Relaxed point defects in BaSrO2 (P4/mmm)

Each is one defect in a periodic cell, named by the atoms that it adds and removes. Nearby atoms may have rearranged, and its site needn't be the most stable one. Unless it was free, the lattice is the bulk crystal's, which may come from another functional.

Ba in place of one O atom (Ba13O23Sr12, charge -2), loosely relaxed in r2SCAN:
48
Lattice="-3.7999 -7.5997 -5.3687 3.7999 -7.5997 5.3687 -7.5997 3.7999 5.3687" pbc="T T T"
Ba -3.806 -7.601 -2.688
Sr -5.869 -5.542 -2.698
O -1.98 -1.969 -0.153
Ba -3.816 -11.324 -0.059
Ba -0.013 -11.472 0.04
Ba -0.08 -7.596 -0.038
Ba -3.843 -3.883 -0.049
Ba 0.01 -3.719 0.034
O -5.711 -1.899 0.015
O -1.852 -5.634 0.138
Ba -7.688 -3.788 0.063
O -1.856 -9.548 0.159
Ba -3.827 -7.605 0.242
O -5.795 -5.649 0.174
Sr 1.856 -5.711 2.641
O -3.832 -11.383 2.682
O -0.034 -11.24 2.685
Sr -5.718 -9.499 2.682
Sr -1.887 -9.489 2.722
Sr 1.822 -9.483 2.66
O -7.602 -7.617 2.672
O -0.014 -7.602 2.681
Sr -9.359 -5.857 2.687
Sr -5.715 -5.685 2.709
Sr -1.852 -5.722 2.702
O -0.001 -3.965 2.669
O -7.43 -3.8 2.708
O -3.811 -3.805 2.668
Sr -2.043 -2.071 2.658
Sr -5.716 -1.9 2.681
Sr -9.39 -1.73 2.714
O -7.617 -0.002 2.69
O -4.007 -0.002 2.651
O -3.792 -7.585 2.772
O -5.654 -9.432 5.247
O 1.823 -5.648 5.216
O -5.634 1.85 5.192
O -1.888 -5.689 5.344
Ba -3.738 -0.012 5.295
Ba -3.788 -7.581 5.377
Ba 0.051 -7.605 5.399
O -5.741 -5.71 5.384
Ba -3.846 -3.82 5.354
O -5.718 -1.901 5.356
O -1.978 -1.972 5.479
Sr -1.921 -5.72 8.021
O -3.837 -3.815 7.955
Ba -3.809 -3.796 10.483

Ba in place of one O atom (Ba13O23Sr12, charge +3, atomic moments summing to 0.3 μB), relaxed in r2SCAN:
48
Lattice="-3.7999 -7.5997 -5.3687 3.7999 -7.5997 5.3687 -7.5997 3.7999 5.3687" pbc="T T T"
Sr -1.925 -9.428 -2.714
O -3.749 -7.499 -2.623
Sr -5.677 -5.702 -2.591
Sr -1.901 -5.684 -2.447
O -1.793 -13.34 0.01
Ba -3.869 -7.63 0.038
O -5.768 -5.652 0.021
Ba -7.587 -3.772 -0.005
Ba -3.818 -3.742 0.011
O -1.892 -1.85 0.012
Ba -7.554 -7.707 0.127
Ba -0.057 -7.635 0.058
O -9.451 -5.696 0.096
O -1.891 -5.737 0.062
Ba 0.02 -3.838 0.111
O -5.737 -1.84 0.08
Ba -0.025 -0.051 0.088
O -1.963 -9.433 0.179
Ba -0.205 -11.247 0.265
Sr -5.813 -5.378 2.518
Sr -1.874 -5.668 2.552
O -3.516 -7.45 2.748
O 0.008 -7.524 2.733
O -3.872 -3.751 2.671
O -7.595 -3.702 2.718
O -0.112 -3.708 2.672
Sr -5.744 -1.903 2.71
Sr -1.957 -1.926 2.749
O -3.585 -11.38 2.77
O 0.125 -11.387 2.777
Sr -1.926 -9.407 2.795
O -7.859 -7.468 2.75
O -3.781 -0.078 2.767
O -7.553 0.004 2.787
Sr 1.931 -9.521 2.899
Sr -5.573 1.484 3.037
Ba -5.669 -8.405 3.408
O -5.696 -6.097 4.9
Ba 0.225 -3.865 5.136
Ba -4.116 -3.948 5.175
O -1.939 -2.038 5.331
Ba 0.06 -7.547 5.422
O -5.698 -1.946 5.375
Ba -3.477 -7.351 5.597
O -1.837 -5.436 5.936
Sr -1.914 -3.43 7.206
O -4.035 -3.828 8.109
Sr -5.657 -1.98 8.065

Ba in place of one O atom (Ba13O23Sr12, charge +1, atomic moments summing to 1.7 μB), loosely relaxed in r2SCAN:
48
Lattice="-3.7999 -7.5997 -5.3687 3.7999 -7.5997 5.3687 -7.5997 3.7999 5.3687" pbc="T T T"
Sr -5.608 -5.735 -2.781
O -3.803 -7.611 -2.702
Sr -1.889 -5.694 -2.366
O -1.965 -1.989 -0.056
Ba -0.231 -0.241 -0.052
Ba -0.246 -11.168 -0.018
O -1.951 -9.406 0.009
Ba -3.799 -7.596 -0.006
O -5.646 -5.789 0.004
O -9.483 -5.662 -0.01
Ba -7.349 -4.027 0.008
Ba -3.819 -3.792 0.043
O -5.718 -1.88 0.026
O -1.876 -5.681 0.054
Sr -5.711 -9.503 2.347
Sr 1.843 -9.618 2.629
O -7.584 -7.595 2.646
Sr -1.855 -5.665 2.63
Sr -9.513 -5.592 2.598
Sr -5.766 -1.896 2.648
O -3.778 -11.377 2.658
O -0.016 -11.421 2.699
O -3.79 -7.587 2.694
O -0.014 -7.589 2.698
Sr -5.68 -5.807 2.747
O -7.615 -3.797 2.714
O -3.777 -3.815 2.691
O -0.016 -3.777 2.666
Sr -1.943 -1.932 2.718
O -7.634 -0.02 2.716
O -3.775 -0.002 2.661
Sr -1.987 -9.464 2.759
O 1.921 -5.714 5.338
Ba -3.858 -3.794 5.332
Ba 0.022 -3.803 5.312
O -1.921 -1.914 5.297
Ba -3.838 -0.009 5.308
Ba -5.699 -9.512 5.36
Ba 0.004 -7.6 5.364
Ba -3.566 -7.353 5.413
O -5.712 -5.734 5.37
O -1.827 -5.609 5.417
Ba -7.558 -3.787 5.419
O -5.698 -1.899 5.367
Ba -7.536 -0.004 5.396
O -3.758 -3.777 8.014
Sr -1.839 -5.578 8.091
Sr -5.629 -1.903 8.071

Ba in place of one O atom (Ba13O23Sr12, charge -1, atomic moments summing to 0.5 μB), loosely relaxed in r2SCAN:
48
Lattice="-3.7999 -7.5997 -5.3687 3.7999 -7.5997 5.3687 -7.5997 3.7999 5.3687" pbc="T T T"
Ba -3.814 -7.595 -2.694
Sr -5.912 -5.513 -2.703
O -1.985 -1.971 -0.168
Ba -0.008 -11.472 0.036
Ba -3.823 -11.327 -0.044
Ba -0.077 -7.594 -0.027
Ba -3.845 -3.887 -0.045
Ba 0.013 -3.714 0.04
O -5.706 -1.901 0.024
Ba -7.685 -3.78 0.053
O -1.857 -9.549 0.162
O -5.8 -5.653 0.187
O -1.847 -5.631 0.156
Ba -3.823 -7.598 0.258
Sr 1.851 -5.716 2.639
Sr -2.088 -2.1 2.644
O -3.825 -11.383 2.685
O -0.038 -11.343 2.681
Sr -5.714 -9.5 2.678
Sr -1.887 -9.487 2.719
Sr 1.816 -9.479 2.653
O -7.607 -7.62 2.675
O -0.017 -7.603 2.681
Sr -9.317 -5.888 2.686
Sr -5.711 -5.68 2.713
Sr -1.845 -5.721 2.705
O 0.007 -3.857 2.681
O -7.553 -3.786 2.703
O -3.836 -3.799 2.673
Sr -5.716 -1.901 2.678
Sr -9.344 -1.703 2.715
O -7.595 -0.006 2.69
O -3.883 -0.018 2.658
O -3.778 -7.572 2.776
O 1.827 -5.649 5.204
O -5.629 1.853 5.174
O -5.659 -9.436 5.254
O -1.884 -5.692 5.347
O -5.723 -1.899 5.341
Ba -3.743 -0.019 5.307
Ba -3.788 -7.581 5.372
Ba 0.048 -7.606 5.389
O -5.747 -5.71 5.381
Ba -3.844 -3.822 5.36
O -1.974 -1.967 5.471
Sr -1.921 -5.722 8.014
O -3.851 -3.828 7.957
Ba -3.811 -3.806 10.475

Sr in place of one O atom (Ba12O23Sr13, charge +2), loosely relaxed in r2SCAN:
48
Lattice="-3.7999 -7.5997 -5.3687 3.7999 -7.5997 5.3687 -7.5997 3.7999 5.3687" pbc="T T T"
Sr -5.736 -7.587 -2.157
O -5.705 -5.824 -0.643
Ba -3.84 -11.278 -0.103
Ba -3.809 -3.926 -0.137
O -1.885 -13.259 0.047
Ba -7.528 -3.877 -0.008
O -5.655 -1.96 -0.001
O -1.881 -1.935 0.072
O -1.865 -9.549 0.227
Ba -3.66 -7.601 0.189
O -9.476 -5.705 0.152
O -1.862 -5.674 0.26
Sr -1.917 -12.434 2.362
Sr -1.884 -2.753 2.363
O -3.991 -11.263 2.644
O -3.941 -3.947 2.629
Sr -9.314 -1.883 2.569
O 0.021 -11.067 2.656
O -7.531 -7.57 2.72
O 0.019 -7.581 2.729
Sr -9.352 -5.745 2.679
O 0.083 -4.061 2.657
O -7.616 -3.834 2.674
Sr -5.63 -2.003 2.655
O -4.207 0.003 2.658
O -7.749 0.061 2.686
Sr -1.803 -9.29 2.768
O -3.814 -7.583 2.751
Sr -1.798 -5.873 2.768
Sr 1.899 -5.748 2.753
Sr -5.662 -9.485 2.902
Sr -5.627 -5.717 2.865
O -1.89 -1.778 4.71
O -5.608 -5.66 5.332
O -5.664 -1.957 5.346
Ba -7.514 -0.068 5.262
O -5.622 -9.534 5.388
Ba -7.48 -7.559 5.355
Ba 0.056 -7.611 5.423
O -1.846 -5.661 5.38
Ba -7.555 -3.792 5.377
Ba -3.741 -3.76 5.389
Ba -3.683 -7.596 5.461
Ba -3.943 -0.052 5.53
Sr -5.68 -5.671 8.047
Sr -1.884 -5.638 8.013
O -3.762 -3.698 8.043
Ba -3.764 -3.845 10.676

Sr in place of one O atom (Ba12O23Sr13, charge +4), relaxed in r2SCAN:
48
Lattice="-3.7999 -7.5997 -5.3687 3.7999 -7.5997 5.3687 -7.5997 3.7999 5.3687" pbc="T T T"
O -3.449 -7.012 -2.996
Sr -5.685 -5.608 -2.753
Sr -1.413 -6.583 -1.867
O -1.993 -8.989 -0.675
Ba -0.499 -10.921 -0.507
O -5.764 -5.623 -0.079
O -1.708 -13.137 0.002
Ba -3.927 -7.562 0.032
Ba -3.728 -3.85 -0.044
Ba -7.515 -3.829 0.022
O -5.675 -1.907 0.009
O -1.835 -1.89 0.042
O -1.829 -5.806 0.328
Sr -9.679 -5.696 2.302
Sr -5.74 -9.524 2.387
O -7.502 -7.754 2.537
Sr -5.622 -5.818 2.546
O -0.236 -11.157 2.647
O 0.11 -3.766 2.615
Sr -5.657 -2.042 2.62
Sr -2.022 -2.014 2.637
O -8.091 -0.614 2.585
O -3.83 -11.327 2.661
O -3.854 -7.721 2.728
Sr -1.793 -5.678 2.694
O -7.228 -4.06 2.654
O -3.716 -3.831 2.656
O -3.714 -0.037 2.653
Sr 1.868 -9.475 2.812
O 0.121 -7.59 2.8
Sr -1.97 -9.461 2.869
Ba 3.672 -7.646 5.24
Ba -7.602 -0.077 5.244
Ba -3.868 -0.014 5.246
O -5.737 1.977 5.178
Ba -3.842 -3.855 5.304
Ba -0.019 -3.75 5.298
O -5.763 -1.975 5.313
O -1.953 -1.965 5.29
Ba 0.068 -7.554 5.426
Ba -3.552 -7.475 5.383
O -1.831 -5.629 5.432
O -5.81 -6.235 5.689
Ba -7.349 -3.988 5.681
Sr -6.365 -8.575 6.831
Sr -1.747 -5.511 8.032
O -3.768 -3.837 7.982
Sr -5.653 -1.885 7.975

Sr in place of one O atom (Ba12O23Sr13, charge -2), loosely relaxed in r2SCAN:
48
Lattice="-3.7999 -7.5997 -5.3687 3.7999 -7.5997 5.3687 -7.5997 3.7999 5.3687" pbc="T T T"
Sr -5.648 -5.683 -2.774
O -3.867 -7.653 -2.662
Sr -1.929 -5.712 -2.56
Ba -0.111 -11.291 -0.016
O -1.932 -9.468 -0.014
Ba -3.81 -7.597 -0.016
Ba -0.006 -7.596 0.018
O -5.687 -5.724 0.015
O -1.905 -5.69 -0.02
Ba -7.507 -3.902 -0.015
Ba -3.818 -3.807 0.008
O -5.642 -1.894 0.028
O -1.934 -1.924 0.014
Ba -0.101 -0.114 -0.024
Sr -5.688 -9.484 2.528
O -3.737 -11.442 2.606
O -7.665 -7.543 2.605
O -3.746 -7.54 2.631
Sr -9.498 -5.642 2.608
Sr -5.775 -1.896 2.621
O -0.081 -11.353 2.729
Sr -1.968 -9.512 2.733
O -0.023 -7.577 2.684
Sr -5.718 -5.755 2.724
Sr -1.909 -5.703 2.656
O -7.555 -3.854 2.734
O -3.788 -3.804 2.674
O -0.026 -3.788 2.662
Sr -1.911 -1.89 2.676
O -3.791 -0.022 2.654
O -7.543 0.072 2.732
O -1.882 -5.671 5.334
O 1.822 -5.702 5.324
Ba -3.829 -3.791 5.332
Ba 0 -3.786 5.325
Ba -3.811 0.002 5.318
O -5.698 1.842 5.339
Sr -5.711 -9.501 5.352
Ba -0.01 -7.6 5.351
Ba -3.716 -7.481 5.363
O -5.718 -5.637 5.377
O -5.708 -1.897 5.36
O -1.914 -1.905 5.362
Ba -7.589 -0.004 5.372
Sr -5.703 -5.757 7.982
O -3.871 -3.865 7.976
Sr -1.916 -5.637 8.09
Sr -5.639 -1.897 8.081

Sr in place of one O atom (Ba12O23Sr13, charge -4), relaxed in r2SCAN:
48
Lattice="-3.7999 -7.5997 -5.3687 3.7999 -7.5997 5.3687 -7.5997 3.7999 5.3687" pbc="T T T"
Sr -3.933 -7.548 -2.683
Sr -5.97 -5.526 -2.597
Ba -0.168 -7.621 -0.165
O -2.024 -1.952 -0.196
Ba -3.819 -11.303 -0.08
Ba -0.06 -11.473 0.046
Ba -3.875 -3.869 -0.009
Ba -0.033 -3.703 0.039
O -5.83 -5.658 0.091
O -5.726 -1.869 0.069
Ba -3.838 -7.611 0.189
O -1.871 -5.59 0.168
Ba -7.754 -3.775 0.187
O -1.866 -9.583 0.332
Sr 1.796 -9.432 2.646
O 0.005 -7.612 2.649
Sr -9.422 -5.998 2.554
O -3.954 0.053 2.644
O -3.887 -11.343 2.727
O -0.011 -11.208 2.715
Sr -5.712 -9.522 2.695
O -7.526 -7.656 2.67
O -3.723 -7.63 2.75
Sr -5.633 -5.736 2.693
Sr -1.837 -5.732 2.671
O 0.051 -4.07 2.653
O -3.691 -3.931 2.681
O -7.055 -3.827 2.7
Sr -2.089 -2.047 2.665
Sr -5.71 -1.839 2.699
Sr -9.49 -1.576 2.684
O -7.565 0.018 2.686
Sr -1.901 -9.485 2.754
O 1.801 -5.642 5.112
O -5.624 1.807 5.195
O -5.662 -9.371 5.261
Ba -3.871 -3.832 5.34
O -5.74 -1.9 5.335
Ba -3.737 -0.035 5.302
Ba -3.788 -7.56 5.36
Ba 0.048 -7.572 5.391
O -5.764 -5.728 5.382
O -1.892 -5.674 5.371
O -2.007 -1.991 5.472
Sr -1.941 -5.68 8.042
O -3.818 -3.851 7.97
Sr -5.74 -1.976 7.976
Ba -3.837 -3.774 10.547

Sr in place of one O atom (Ba12O23Sr13, charge +3, atomic moments summing to 0.3 μB), loosely relaxed in r2SCAN:
48
Lattice="-3.7999 -7.5997 -5.3687 3.7999 -7.5997 5.3687 -7.5997 3.7999 5.3687" pbc="T T T"
O -3.534 -6.907 -2.905
Sr -5.7 -5.607 -2.756
Sr -1.43 -6.702 -1.876
O -1.916 -9.022 -0.726
Ba -0.439 -11.012 -0.387
O -1.813 -13.18 -0.062
O -5.739 -5.675 -0.083
Ba -3.755 -3.876 -0.077
Ba -3.932 -7.62 -0.023
Ba -7.541 -3.825 -0.002
O -5.673 -1.915 -0.013
O -1.864 -1.912 0.045
O -1.831 -5.82 0.278
Sr -9.524 -5.891 2.289
Sr -5.767 -9.489 2.491
O -7.616 -7.628 2.515
Sr -5.626 -5.809 2.483
O -3.864 -11.297 2.638
O -0.301 -11.096 2.612
O -7.185 -4.037 2.622
O -3.694 -3.825 2.638
O 0.073 -3.772 2.608
Sr -5.682 -2.042 2.602
Sr -1.996 -2.021 2.598
O -7.916 -0.662 2.631
O -3.667 0.016 2.632
O -3.819 -7.634 2.665
Sr -1.826 -5.703 2.661
O 0.104 -7.553 2.784
Sr -2.014 -9.439 2.859
Sr 1.865 -9.372 2.868
Ba -7.613 -0.087 5.234
Ba -3.849 -0.051 5.197
O -5.735 1.945 5.167
Ba 3.715 -7.607 5.328
Ba -3.601 -7.495 5.345
Ba -3.835 -3.868 5.304
Ba -0.03 -3.741 5.293
O -5.747 -1.979 5.317
O -1.974 -1.97 5.312
Ba 0.041 -7.558 5.425
O -1.837 -5.625 5.426
Ba -7.322 -4 5.672
O -5.762 -6.162 5.804
Sr -6.231 -8.526 6.987
Sr -1.787 -5.5 8.023
O -3.819 -3.83 8.006
Sr -5.682 -1.896 8.01

Sr in place of one O atom (Ba12O23Sr13, charge -1, atomic moments summing to 0.5 μB), loosely relaxed in r2SCAN:
48
Lattice="-3.7999 -7.5997 -5.3687 3.7999 -7.5997 5.3687 -7.5997 3.7999 5.3687" pbc="T T T"
Sr -5.642 -5.694 -2.783
O -3.867 -7.654 -2.652
Sr -1.937 -5.723 -2.512
Ba -0.146 -11.265 -0.013
O -1.932 -9.465 -0.006
Ba -3.81 -7.597 -0.013
Ba 0.005 -7.59 0.027
O -5.686 -5.728 -0.005
O -1.907 -5.692 -0.023
Ba -7.473 -3.93 -0.014
Ba -3.818 -3.796 0.016
O -5.665 -1.893 0.048
O -1.935 -1.931 0.026
Ba -0.128 -0.134 -0.003
Sr -5.68 -9.473 2.476
O -3.765 -11.429 2.621
O -7.652 -7.569 2.616
O -3.749 -7.54 2.625
Sr -1.9 -5.695 2.648
Sr -9.506 -5.634 2.598
Sr -5.767 -1.887 2.637
O -0.052 -11.367 2.719
Sr -1.976 -9.501 2.739
O -0.03 -7.588 2.688
Sr -5.71 -5.761 2.728
O -7.567 -3.824 2.726
O -3.796 -3.818 2.677
O -0.019 -3.776 2.666
Sr -1.919 -1.899 2.682
O -3.785 -0.008 2.657
O -7.546 0.074 2.726
Ba -3.688 -7.461 5.346
O -1.881 -5.665 5.314
O 1.845 -5.704 5.298
Ba -3.834 -3.787 5.337
Ba 0 -3.797 5.326
Ba -3.822 -0.004 5.316
O -5.699 1.866 5.322
Sr -5.707 -9.496 5.351
Ba -0.009 -7.599 5.356
O -5.718 -5.662 5.387
O -5.708 -1.897 5.36
O -1.912 -1.903 5.359
Ba -7.584 -0.008 5.374
Sr -5.702 -5.753 7.995
O -3.868 -3.87 7.985
Sr -1.914 -5.642 8.071
Sr -5.649 -1.906 8.061

Sr in place of one O atom (Ba12O23Sr13, charge -3, atomic moments summing to 0.4 μB), relaxed in r2SCAN:
48
Lattice="-3.7999 -7.5997 -5.3687 3.7999 -7.5997 5.3687 -7.5997 3.7999 5.3687" pbc="T T T"
Sr -3.869 -7.48 -2.674
Sr -5.947 -5.501 -2.61
O -1.983 -1.959 -0.168
Ba -3.815 -11.301 -0.088
Ba -0.138 -7.626 -0.115
Ba -0.041 -11.486 0.036
Ba -3.856 -3.841 0.007
Ba -0.007 -3.718 0.019
O -5.714 -1.884 0.047
O -5.781 -5.643 0.057
O -1.877 -5.606 0.146
Ba -7.723 -3.778 0.122
Ba -3.825 -7.609 0.195
O -1.849 -9.585 0.32
Sr -9.364 -5.931 2.581
O 0.038 -4.022 2.632
O -3.901 -11.375 2.703
O -0.005 -11.324 2.725
Sr -5.715 -9.513 2.687
Sr 1.799 -9.457 2.664
O -7.536 -7.632 2.654
O -3.747 -7.636 2.74
O -0.005 -7.631 2.666
Sr -5.659 -5.724 2.699
Sr -1.838 -5.725 2.684
O -7.205 -3.864 2.693
O -3.729 -3.867 2.691
Sr -2.038 -2.039 2.664
Sr -5.726 -1.882 2.692
Sr -9.435 -1.633 2.69
O -7.627 0.004 2.67
O -4.116 0.037 2.658
Sr -1.894 -9.489 2.757
O 1.8 -5.612 5.078
O -5.642 -9.393 5.265
O -5.742 -1.909 5.323
Ba -3.728 -0.031 5.266
O -5.636 1.828 5.252
Ba -3.773 -7.564 5.354
Ba 0.071 -7.559 5.43
O -5.753 -5.729 5.385
O -1.889 -5.665 5.361
Ba -3.868 -3.826 5.355
O -2.002 -1.993 5.496
Sr -1.964 -5.694 8.045
O -3.858 -3.839 7.99
Sr -5.747 -1.955 7.979
Ba -3.833 -3.77 10.557
